Relaxed structures from a DFT study of the etch step (*N)SiF3 + HF(g) → *NH + SiF4(g) (HF breaking the last Si-N back bond; once the site has reacted with 2 HF) on amorphous Si3N4 with 4.3 F and 4.3 NH per nm²

They can include metastable forms, forms that only their symmetry keeps from distorting, and reference structures, such as a clean host or a free molecule. Many lattices were held, and may come from another functional. Learned potentials proposed many of the starting structures, and made any amorphous part.

A slab (8 F, 21 H, 41 N and 31 Si atoms), relaxed in r2SCAN+rVV10 with the first 39 atoms held:
101
Lattice="10.7284 0 0 0.5929 10.8538 0 0 0 25" pbc="T T F"
H 2.188 4.547 6
H 5.754 2.33 6.18
H 10.494 4.261 6.169
H 3.997 7.335 6.398
H 6.981 8.052 6.418
H 3.483 2.948 6.589
H 6.258 10.457 6.727
H 5.228 4.859 6.786
Si 1.007 4.577 6.898
H 1.956 8.568 7.009
H 10.335 1.802 7.179
N 3.734 6.919 7.282
Si 5.192 1.868 7.478
N 3.711 2.662 7.536
N 8.811 6.255 7.483
H 2.967 10.382 7.474
N 5.474 0.144 7.553
H 8.732 0.884 7.606
H 11.187 8.916 7.608
N 0.959 6.191 7.706
Si 7.428 7.49 7.714
N 8.138 0.096 7.828
Si 4.791 5.75 7.882
Si 2.231 7.385 7.867
N 10.335 8.554 8.019
N 1.193 3.546 8.275
Si 10.277 6.88 8.401
N 3.258 10.443 8.433
Si 10.619 2.415 8.501
N 6.178 6.616 8.522
Si 6.697 0.455 8.707
N 6.376 2.136 8.839
Si 2.889 3.427 8.774
Si 9.291 9.658 8.783
Si 8.696 4.95 8.914
N 7.897 8.588 8.904
N 9.094 3.269 8.985
N 3.942 4.813 9.137
N 2.371 7.853 9.543
N 0.531 1.147 9.597
Si 3.491 9.259 9.639
Si 2.249 0.788 9.655
Si 7.465 3.049 9.806
N 9.792 5.972 9.786
N 7.272 4.746 9.861
N 3.049 2.275 10.024
N 4.994 8.631 9.999
Si 6.659 8.915 10.05
Si 6.444 6.198 10.2
N 9.674 10.43 10.319
N 7.122 10.536 10.347
Si 3.946 5.078 10.826
Si 10.498 0.285 10.929
N 3.416 10.549 10.865
N 7.119 7.554 11.044
Si 1.973 7.06 11.093
N 5.039 6.272 11.23
N 2.307 5.339 11.273
N 7.687 2.531 11.426
Si 10.03 5.797 11.446
Si 8.444 10.328 11.532
Si 3.675 2.452 11.628
N 4.716 3.772 11.577
Si 4.715 7.912 11.597
N 11.111 7.109 11.714
N 10.484 4.14 11.783
N 0.988 9.799 11.792
N 3.061 7.964 12.12
N 4.749 1.253 12.22
N 10.155 1.403 12.18
Si 9.306 2.865 12.198
Si 4.494 10.628 12.243
Si 1.405 4.248 12.318
N 8.972 8.873 12.437
Si 6.446 1.762 12.493
H 5.067 4.069 12.484
N 8.738 6.036 12.544
Si 7.935 7.515 12.513
Si 10.664 8.594 12.495
N 5.444 9.204 12.496
N 2.29 2.802 12.601
N 7.361 0.398 12.883
Si 2.203 9.284 12.908
H 10.406 1.064 13.102
H 8.72 5.448 13.368
H 5.654 9.088 13.484
N 3.293 10.462 13.541
H 2.474 2.732 13.599
F 6.272 2.762 13.724
F 8.93 3.185 13.718
F 1.339 4.93 13.773
F 7.035 7.517 13.837
H 7.935 10.774 13.774
N 0.938 8.683 13.932
H 1.056 7.885 14.545
Si 2.528 0.324 15.03
F 3.397 1.638 15.15
F 6.143 10.113 15.296
F 1.047 0.725 15.372
H 5.49 9.995 15.949
F 3.619 10.257 16.233

A slab (8 F, 21 H, 41 N and 31 Si atoms), relaxed in r2SCAN+rVV10 with the first 39 atoms held:
101
Lattice="10.7284 0 0 0.5929 10.8538 0 0 0 25" pbc="T T F"
H 2.188 4.547 6
H 5.754 2.33 6.18
H 10.494 4.261 6.169
H 3.997 7.335 6.398
H 6.981 8.052 6.418
H 3.483 2.948 6.589
H 6.258 10.457 6.727
H 5.228 4.859 6.786
Si 1.007 4.577 6.898
H 1.956 8.568 7.009
H 10.335 1.802 7.179
N 3.734 6.919 7.282
Si 5.192 1.868 7.478
N 3.711 2.662 7.536
N 8.811 6.255 7.483
H 2.967 10.382 7.474
N 5.474 0.144 7.553
H 8.732 0.884 7.606
H 11.187 8.916 7.608
N 0.959 6.191 7.706
Si 7.428 7.49 7.714
N 8.138 0.096 7.828
Si 4.791 5.75 7.882
Si 2.231 7.385 7.867
N 10.335 8.554 8.019
N 1.193 3.546 8.275
Si 10.277 6.88 8.401
N 3.258 10.443 8.433
Si 10.619 2.415 8.501
N 6.178 6.616 8.522
Si 6.697 0.455 8.707
N 6.376 2.136 8.839
Si 2.889 3.427 8.774
Si 9.291 9.658 8.783
Si 8.696 4.95 8.914
N 7.897 8.588 8.904
N 9.094 3.269 8.985
N 3.942 4.813 9.137
N 2.371 7.853 9.543
N 0.532 1.143 9.599
Si 3.484 9.257 9.639
Si 2.246 0.792 9.653
Si 7.464 3.049 9.804
N 9.787 5.973 9.783
N 7.271 4.745 9.856
N 3.061 2.268 10.012
N 4.989 8.633 9.991
Si 6.658 8.915 10.049
Si 6.446 6.194 10.197
N 9.677 10.417 10.322
N 7.12 10.538 10.351
Si 3.942 5.073 10.826
Si 10.485 0.293 10.94
N 3.407 10.554 10.88
N 7.113 7.553 11.045
Si 1.974 7.053 11.087
N 5.041 6.264 11.224
N 2.302 5.336 11.264
N 7.674 2.541 11.423
Si 10.031 5.798 11.442
Si 8.442 10.322 11.538
Si 3.655 2.458 11.626
N 4.704 3.771 11.589
Si 4.72 7.898 11.584
N 11.109 7.119 11.687
N 10.475 4.144 11.776
N 0.999 9.82 11.825
N 3.067 7.957 12.119
N 4.736 1.26 12.215
N 10.089 1.393 12.185
Si 9.288 2.875 12.195
Si 4.526 10.625 12.206
Si 1.396 4.242 12.31
N 8.977 8.87 12.43
Si 6.436 1.766 12.489
H 5.034 4.068 12.505
N 8.744 6.04 12.546
Si 7.942 7.514 12.51
Si 10.661 8.589 12.494
N 5.46 9.202 12.461
N 2.256 2.784 12.562
N 7.274 0.349 12.877
Si 2.18 9.241 12.932
H 10.646 1.224 13.025
H 8.726 5.448 13.368
H 5.856 9.105 13.39
H 2.353 2.647 13.57
F 6.278 2.746 13.731
F 8.902 3.224 13.704
N 3.4 10.3 13.672
H 7.672 0.166 13.788
F 1.336 4.935 13.755
F 7.03 7.536 13.827
N 0.922 8.626 13.929
H 4.017 9.653 14.175
F 0.985 0.902 14.469
H 1.021 7.838 14.557
Si 2.443 0.537 15.182
F 2.822 2.102 15.257
F 3.978 0.104 15.624
F 2.355 10.662 16.416

A slab (8 F, 21 H, 41 N and 31 Si atoms), relaxed in r2SCAN+rVV10 with the first 39 atoms held:
101
Lattice="10.7284 0 0 0.5929 10.8538 0 0 0 25" pbc="T T F"
H 2.188 4.547 6
H 5.754 2.33 6.18
H 10.494 4.261 6.169
H 3.997 7.335 6.398
H 6.981 8.052 6.418
H 3.483 2.948 6.589
H 6.258 10.457 6.727
H 5.228 4.859 6.786
Si 1.007 4.577 6.898
H 1.956 8.568 7.009
H 10.335 1.802 7.179
N 3.734 6.919 7.282
Si 5.192 1.868 7.478
N 3.711 2.662 7.536
N 8.811 6.255 7.483
H 2.967 10.382 7.474
N 5.474 0.144 7.553
H 8.732 0.884 7.606
H 11.187 8.916 7.608
N 0.959 6.191 7.706
Si 7.428 7.49 7.714
N 8.138 0.096 7.828
Si 4.791 5.75 7.882
Si 2.231 7.385 7.867
N 10.335 8.554 8.019
N 1.193 3.546 8.275
Si 10.277 6.88 8.401
N 3.258 10.443 8.433
Si 10.619 2.415 8.501
N 6.178 6.616 8.522
Si 6.697 0.455 8.707
N 6.376 2.136 8.839
Si 2.889 3.427 8.774
Si 9.291 9.658 8.783
Si 8.696 4.95 8.914
N 7.897 8.588 8.904
N 9.094 3.269 8.985
N 3.942 4.813 9.137
N 2.371 7.853 9.543
N 0.532 1.143 9.599
Si 3.484 9.257 9.639
Si 2.246 0.792 9.653
Si 7.464 3.049 9.804
N 9.787 5.973 9.783
N 7.271 4.745 9.857
N 3.06 2.269 10.012
N 4.989 8.633 9.992
Si 6.658 8.915 10.049
Si 6.446 6.194 10.197
N 9.677 10.418 10.322
N 7.12 10.538 10.351
Si 3.942 5.073 10.826
Si 10.485 0.294 10.94
N 3.407 10.554 10.88
N 7.113 7.553 11.045
Si 1.973 7.053 11.087
N 5.041 6.264 11.224
N 2.302 5.336 11.264
N 7.673 2.54 11.423
Si 10.03 5.799 11.442
Si 8.442 10.323 11.539
Si 3.654 2.458 11.626
N 4.704 3.772 11.589
Si 4.719 7.898 11.584
N 11.108 7.119 11.687
N 10.475 4.144 11.776
N 0.999 9.821 11.826
N 3.067 7.957 12.12
N 4.736 1.26 12.215
N 10.09 1.394 12.185
Si 9.288 2.875 12.195
Si 4.527 10.625 12.205
Si 1.395 4.242 12.31
N 8.976 8.872 12.431
Si 6.435 1.767 12.49
H 5.034 4.068 12.505
N 8.744 6.041 12.547
Si 7.942 7.515 12.51
Si 10.661 8.59 12.494
N 5.461 9.201 12.461
N 2.255 2.784 12.562
N 7.276 0.352 12.877
Si 2.179 9.241 12.933
H 10.642 1.222 13.027
H 8.726 5.448 13.368
H 5.85 9.103 13.393
H 2.353 2.65 13.571
F 6.277 2.75 13.73
F 8.902 3.224 13.705
N 3.401 10.301 13.67
H 7.645 0.146 13.795
F 1.337 4.934 13.755
F 7.03 7.538 13.827
N 0.922 8.625 13.929
H 4.017 9.653 14.171
F 0.985 0.892 14.478
H 1.021 7.836 14.555
Si 2.453 0.547 15.177
F 2.799 2.12 15.263
F 4.005 0.15 15.59
F 2.397 10.649 16.413

A slab (8 F, 21 H, 41 N and 31 Si atoms), relaxed in r2SCAN+rVV10 with the first 39 atoms held:
101
Lattice="10.7284 0 0 0.5929 10.8538 0 0 0 25" pbc="T T F"
H 2.188 4.547 6
H 5.754 2.33 6.18
H 10.494 4.261 6.169
H 3.997 7.335 6.398
H 6.981 8.052 6.418
H 3.483 2.948 6.589
H 6.258 10.457 6.727
H 5.228 4.859 6.786
Si 1.007 4.577 6.898
H 1.956 8.568 7.009
H 10.335 1.802 7.179
N 3.734 6.919 7.282
Si 5.192 1.868 7.478
N 3.711 2.662 7.536
N 8.811 6.255 7.483
H 2.967 10.382 7.474
N 5.474 0.144 7.553
H 8.732 0.884 7.606
H 11.187 8.916 7.608
N 0.959 6.191 7.706
Si 7.428 7.49 7.714
N 8.138 0.096 7.828
Si 4.791 5.75 7.882
Si 2.231 7.385 7.867
N 10.335 8.554 8.019
N 1.193 3.546 8.275
Si 10.277 6.88 8.401
N 3.258 10.443 8.433
Si 10.619 2.415 8.501
N 6.178 6.616 8.522
Si 6.697 0.455 8.707
N 6.376 2.136 8.839
Si 2.889 3.427 8.774
Si 9.291 9.658 8.783
Si 8.696 4.95 8.914
N 7.897 8.588 8.904
N 9.094 3.269 8.985
N 3.942 4.813 9.137
N 2.371 7.853 9.543
Si 2.263 0.792 9.65
N 0.541 1.162 9.605
Si 3.484 9.261 9.643
Si 7.463 3.052 9.802
N 9.792 5.97 9.787
N 7.269 4.748 9.857
N 3.094 2.257 9.999
N 4.99 8.638 10.009
Si 6.654 8.911 10.046
Si 6.439 6.199 10.202
N 9.672 10.443 10.313
N 7.117 10.532 10.344
Si 3.933 5.085 10.828
Si 10.502 0.296 10.92
N 3.408 10.55 10.867
N 7.118 7.554 11.044
Si 1.968 7.067 11.102
N 5.031 6.279 11.227
N 2.3 5.345 11.285
N 7.679 2.554 11.43
Si 10.024 5.801 11.448
Si 8.438 10.325 11.517
Si 3.66 2.448 11.633
N 4.67 3.787 11.616
Si 4.697 7.919 11.603
N 11.103 7.114 11.714
N 10.475 4.148 11.801
N 0.973 9.804 11.781
N 3.046 7.978 12.129
N 4.761 1.254 12.203
N 10.189 1.425 12.183
Si 9.308 2.879 12.193
Si 1.405 4.262 12.347
Si 4.483 10.637 12.252
N 8.967 8.881 12.433
Si 6.444 1.775 12.482
H 4.987 4.083 12.535
N 8.728 6.043 12.544
Si 7.93 7.523 12.512
Si 10.662 8.599 12.489
N 5.443 9.205 12.512
N 2.277 2.817 12.585
N 7.381 0.416 12.866
Si 2.192 9.328 12.916
H 10.021 0.922 13.05
H 1.776 2.07 13.054
H 8.724 5.466 13.375
H 5.591 9.047 13.504
N 3.252 10.549 13.488
F 6.274 2.744 13.742
F 8.925 3.145 13.729
F 1.296 4.997 13.772
H 8.001 10.801 13.76
F 7.048 7.535 13.852
N 0.922 8.707 13.932
H 1.053 7.909 14.543
H 3.481 10.575 14.475
F 0.735 2.072 15.128
F 9.555 0.389 15.248
Si 10.75 1.019 16.035
F 1.649 10.775 16.445
F 10.206 1.709 17.323

A slab (8 F, 21 H, 41 N and 31 Si atoms), relaxed in r2SCAN+rVV10 with the first 39 atoms held:
101
Lattice="10.7284 0 0 0.5929 10.8538 0 0 0 25" pbc="T T F"
H 2.188 4.547 6
H 5.754 2.33 6.18
H 10.494 4.261 6.169
H 3.997 7.335 6.398
H 6.981 8.052 6.418
H 3.483 2.948 6.589
H 6.258 10.457 6.727
H 5.228 4.859 6.786
Si 1.007 4.577 6.898
H 1.956 8.568 7.009
H 10.335 1.802 7.179
N 3.734 6.919 7.282
Si 5.192 1.868 7.478
N 3.711 2.662 7.536
N 8.811 6.255 7.483
H 2.967 10.382 7.474
N 5.474 0.144 7.553
H 8.732 0.884 7.606
H 11.187 8.916 7.608
N 0.959 6.191 7.706
Si 7.428 7.49 7.714
N 8.138 0.096 7.828
Si 4.791 5.75 7.882
Si 2.231 7.385 7.867
N 10.335 8.554 8.019
N 1.193 3.546 8.275
Si 10.277 6.88 8.401
N 3.258 10.443 8.433
Si 10.619 2.415 8.501
N 6.178 6.616 8.522
Si 6.697 0.455 8.707
N 6.376 2.136 8.839
Si 2.889 3.427 8.774
Si 9.291 9.658 8.783
Si 8.696 4.95 8.914
N 7.897 8.588 8.904
N 9.094 3.269 8.985
N 3.942 4.813 9.137
N 2.371 7.853 9.543
N 0.53 1.143 9.591
Si 3.491 9.259 9.641
Si 2.248 0.787 9.654
Si 7.465 3.05 9.804
N 9.792 5.972 9.786
N 7.272 4.747 9.861
N 3.042 2.277 10.028
N 4.995 8.636 10.008
Si 6.66 8.914 10.049
Si 6.444 6.2 10.202
N 9.67 10.432 10.317
N 7.119 10.536 10.35
Si 3.945 5.078 10.826
Si 10.494 0.283 10.925
N 3.417 10.55 10.863
N 7.115 7.558 11.05
Si 1.971 7.059 11.09
N 5.038 6.272 11.23
N 2.305 5.338 11.271
N 7.686 2.53 11.423
Si 10.028 5.798 11.448
Si 8.443 10.324 11.533
Si 3.672 2.453 11.628
N 4.714 3.773 11.58
Si 4.714 7.912 11.603
N 11.111 7.109 11.716
N 10.483 4.141 11.787
N 0.99 9.797 11.782
N 3.058 7.961 12.115
N 4.746 1.253 12.22
N 10.136 1.396 12.177
Si 9.302 2.864 12.197
Si 4.489 10.627 12.246
Si 1.404 4.252 12.321
N 8.976 8.875 12.436
Si 6.443 1.762 12.488
H 5.065 4.072 12.487
N 8.734 6.039 12.543
Si 7.933 7.52 12.52
Si 10.666 8.597 12.493
N 5.425 9.197 12.529
N 2.293 2.804 12.614
N 7.341 0.389 12.878
Si 2.206 9.278 12.898
H 10.562 1.154 13.065
H 8.715 5.45 13.366
H 5.504 9.02 13.53
N 3.278 10.473 13.534
H 2.512 2.786 13.609
F 6.274 2.753 13.727
F 8.925 3.189 13.716
F 1.341 4.934 13.775
F 7.049 7.527 13.849
H 8.025 10.817 13.788
N 0.94 8.692 13.931
H 1.063 7.894 14.544
Si 2.37 0.385 14.972
F 0.932 1.024 15.07
F 3.4 1.548 15.245
F 4.546 8.165 15.373
H 4.028 8.759 15.868
F 3.076 10.252 16.217

A slab (8 F, 21 H, 41 N and 31 Si atoms), relaxed in r2SCAN+rVV10 with the first 39 atoms held:
101
Lattice="10.7284 0 0 0.5929 10.8538 0 0 0 25" pbc="T T F"
H 2.188 4.547 6
H 5.754 2.33 6.18
H 10.494 4.261 6.169
H 3.997 7.335 6.398
H 6.981 8.052 6.418
H 3.483 2.948 6.589
H 6.258 10.457 6.727
H 5.228 4.859 6.786
Si 1.007 4.577 6.898
H 1.956 8.568 7.009
H 10.335 1.802 7.179
N 3.734 6.919 7.282
Si 5.192 1.868 7.478
N 3.711 2.662 7.536
N 8.811 6.255 7.483
H 2.967 10.382 7.474
N 5.474 0.144 7.553
H 8.732 0.884 7.606
H 11.187 8.916 7.608
N 0.959 6.191 7.706
Si 7.428 7.49 7.714
N 8.138 0.096 7.828
Si 4.791 5.75 7.882
Si 2.231 7.385 7.867
N 10.335 8.554 8.019
N 1.193 3.546 8.275
Si 10.277 6.88 8.401
N 3.258 10.443 8.433
Si 10.619 2.415 8.501
N 6.178 6.616 8.522
Si 6.697 0.455 8.707
N 6.376 2.136 8.839
Si 2.889 3.427 8.774
Si 9.291 9.658 8.783
Si 8.696 4.95 8.914
N 7.897 8.588 8.904
N 9.094 3.269 8.985
N 3.942 4.813 9.137
N 2.371 7.853 9.543
N 0.53 1.142 9.591
Si 3.491 9.259 9.641
Si 2.247 0.786 9.654
Si 7.465 3.051 9.803
N 9.792 5.972 9.786
N 7.271 4.748 9.859
N 3.042 2.276 10.027
N 4.995 8.635 10.007
Si 6.66 8.914 10.049
Si 6.445 6.201 10.202
N 9.668 10.429 10.317
N 7.119 10.536 10.352
Si 3.945 5.078 10.826
Si 10.491 0.282 10.924
N 3.417 10.55 10.863
Si 1.972 7.058 11.09
N 7.117 7.559 11.05
N 5.039 6.271 11.23
N 2.305 5.337 11.271
N 7.683 2.536 11.424
Si 10.028 5.799 11.448
Si 8.443 10.319 11.535
Si 3.671 2.453 11.627
N 4.712 3.773 11.582
Si 4.714 7.911 11.602
N 11.112 7.108 11.716
N 10.483 4.141 11.787
N 0.991 9.798 11.783
N 3.058 7.959 12.115
N 4.745 1.253 12.217
N 10.126 1.394 12.177
Si 9.298 2.866 12.196
Si 4.49 10.626 12.246
Si 1.403 4.251 12.319
N 8.979 8.873 12.437
Si 6.442 1.76 12.486
H 5.062 4.072 12.489
N 8.734 6.038 12.542
Si 7.934 7.52 12.521
Si 10.669 8.596 12.493
N 5.425 9.196 12.526
N 2.289 2.801 12.612
N 7.325 0.377 12.874
Si 2.207 9.278 12.897
H 10.595 1.178 13.05
H 8.717 5.451 13.367
H 5.515 9.024 13.527
N 3.279 10.472 13.533
H 2.507 2.782 13.607
F 6.278 2.746 13.73
F 8.924 3.19 13.716
H 7.519 0.023 13.798
F 1.342 4.931 13.774
F 7.049 7.526 13.848
N 0.943 8.691 13.931
H 1.066 7.892 14.543
Si 2.363 0.385 14.969
F 0.924 1.024 15.056
F 3.388 1.55 15.246
F 4.561 8.182 15.388
H 4.033 8.771 15.879
F 3.061 10.253 16.216

A slab (8 F, 21 H, 41 N and 31 Si atoms), relaxed in r2SCAN+rVV10 with the first 39 atoms held:
101
Lattice="10.7284 0 0 0.5929 10.8538 0 0 0 25" pbc="T T F"
H 2.188 4.547 6
H 5.754 2.33 6.18
H 10.494 4.261 6.169
H 3.997 7.335 6.398
H 6.981 8.052 6.418
H 3.483 2.948 6.589
H 6.258 10.457 6.727
H 5.228 4.859 6.786
Si 1.007 4.577 6.898
H 1.956 8.568 7.009
H 10.335 1.802 7.179
N 3.734 6.919 7.282
Si 5.192 1.868 7.478
N 3.711 2.662 7.536
N 8.811 6.255 7.483
H 2.967 10.382 7.474
N 5.474 0.144 7.553
H 8.732 0.884 7.606
H 11.187 8.916 7.608
N 0.959 6.191 7.706
Si 7.428 7.49 7.714
N 8.138 0.096 7.828
Si 4.791 5.75 7.882
Si 2.231 7.385 7.867
N 10.335 8.554 8.019
N 1.193 3.546 8.275
Si 10.277 6.88 8.401
N 3.258 10.443 8.433
Si 10.619 2.415 8.501
N 6.178 6.616 8.522
Si 6.697 0.455 8.707
N 6.376 2.136 8.839
Si 2.889 3.427 8.774
Si 9.291 9.658 8.783
Si 8.696 4.95 8.914
N 7.897 8.588 8.904
N 9.094 3.269 8.985
N 3.942 4.813 9.137
N 2.371 7.853 9.543
N 0.53 1.142 9.592
Si 3.491 9.258 9.64
Si 2.247 0.786 9.654
Si 7.465 3.051 9.803
N 9.792 5.973 9.787
N 7.272 4.748 9.86
N 3.042 2.276 10.027
N 4.995 8.633 10.006
Si 6.659 8.914 10.05
Si 6.445 6.201 10.202
N 9.668 10.429 10.318
N 7.119 10.536 10.352
Si 3.946 5.078 10.826
Si 10.491 0.282 10.924
N 3.418 10.549 10.862
Si 1.972 7.058 11.09
N 7.117 7.558 11.051
N 5.04 6.271 11.23
N 2.306 5.338 11.271
N 7.684 2.536 11.424
Si 10.028 5.798 11.448
Si 8.443 10.318 11.535
Si 3.67 2.452 11.627
N 4.711 3.772 11.582
Si 4.713 7.91 11.602
N 11.112 7.108 11.716
N 10.483 4.141 11.787
N 0.992 9.798 11.781
N 3.058 7.959 12.115
N 4.746 1.253 12.215
N 10.125 1.393 12.177
Si 9.298 2.866 12.195
Si 4.492 10.625 12.244
Si 1.403 4.251 12.318
N 8.98 8.872 12.437
Si 6.442 1.76 12.485
H 5.063 4.07 12.489
N 8.734 6.037 12.543
Si 7.934 7.519 12.522
Si 10.669 8.596 12.492
N 5.426 9.195 12.524
N 2.288 2.8 12.611
N 7.323 0.375 12.873
Si 2.207 9.278 12.896
H 10.598 1.178 13.049
H 8.717 5.449 13.367
H 5.519 9.022 13.524
N 3.28 10.472 13.532
H 2.502 2.778 13.606
F 6.278 2.745 13.729
F 8.925 3.192 13.715
H 7.533 0.035 13.799
F 1.343 4.931 13.774
F 7.051 7.528 13.85
N 0.942 8.692 13.931
H 1.064 7.892 14.542
Si 2.374 0.385 14.969
F 0.935 1.02 15.066
F 3.398 1.553 15.24
F 4.58 8.176 15.374
H 4.051 8.76 15.871
F 3.084 10.251 16.215

A slab (4 F, 21 H, 41 N and 30 Si atoms), relaxed in r2SCAN+rVV10 with the first 39 atoms held:
96
Lattice="10.7284 0 0 0.5929 10.8538 0 0 0 25" pbc="T T F"
H 2.188 4.547 6
H 5.754 2.33 6.18
H 10.494 4.261 6.169
H 3.997 7.335 6.398
H 6.981 8.052 6.418
H 3.483 2.948 6.589
H 6.258 10.457 6.727
H 5.228 4.859 6.786
Si 1.007 4.577 6.898
H 1.956 8.568 7.009
H 10.335 1.802 7.179
N 3.734 6.919 7.282
Si 5.192 1.868 7.478
N 3.711 2.662 7.536
N 8.811 6.255 7.483
H 2.967 10.382 7.474
N 5.474 0.144 7.553
H 8.732 0.884 7.606
H 11.187 8.916 7.608
N 0.959 6.191 7.706
Si 7.428 7.49 7.714
N 8.138 0.096 7.828
Si 4.791 5.75 7.882
Si 2.231 7.385 7.867
N 10.335 8.554 8.019
N 1.193 3.546 8.275
Si 10.277 6.88 8.401
N 3.258 10.443 8.433
Si 10.619 2.415 8.501
N 6.178 6.616 8.522
Si 6.697 0.455 8.707
N 6.376 2.136 8.839
Si 2.889 3.427 8.774
Si 9.291 9.658 8.783
Si 8.696 4.95 8.914
N 7.897 8.588 8.904
N 9.094 3.269 8.985
N 3.942 4.813 9.137
N 2.371 7.853 9.543
Si 2.264 0.792 9.649
N 0.541 1.163 9.606
Si 3.485 9.261 9.642
Si 7.465 3.05 9.802
N 9.791 5.971 9.786
N 7.269 4.746 9.859
N 3.094 2.257 10.001
N 4.99 8.637 10.007
Si 6.655 8.909 10.046
Si 6.438 6.198 10.201
N 9.671 10.449 10.314
N 7.116 10.531 10.343
Si 3.93 5.087 10.828
Si 10.503 0.296 10.923
N 3.41 10.55 10.865
N 7.119 7.551 11.042
Si 1.967 7.071 11.102
N 5.03 6.278 11.229
N 2.298 5.349 11.281
N 7.684 2.544 11.426
Si 10.024 5.802 11.448
Si 8.438 10.33 11.516
Si 3.654 2.447 11.638
N 4.657 3.79 11.628
Si 4.695 7.919 11.602
N 11.101 7.116 11.712
N 10.475 4.149 11.797
N 0.974 9.802 11.777
N 3.044 7.98 12.129
N 4.761 1.254 12.203
N 10.2 1.427 12.191
Si 9.309 2.878 12.195
Si 4.485 10.636 12.249
Si 1.404 4.267 12.342
N 8.964 8.882 12.428
Si 6.444 1.776 12.482
H 4.98 4.086 12.545
N 8.73 6.044 12.547
Si 7.929 7.523 12.511
Si 10.659 8.601 12.486
N 5.446 9.204 12.508
N 2.263 2.812 12.586
N 7.387 0.421 12.872
H 1.704 2.042 12.943
Si 2.189 9.33 12.92
H 10.085 0.939 13.075
H 8.727 5.465 13.377
H 5.588 9.044 13.501
N 3.253 10.548 13.479
F 6.269 2.752 13.734
F 8.92 3.161 13.722
H 7.934 10.763 13.742
F 1.3 5.005 13.765
F 7.047 7.538 13.85
N 0.915 8.711 13.93
H 3.45 10.634 14.468
H 1.037 7.92 14.551
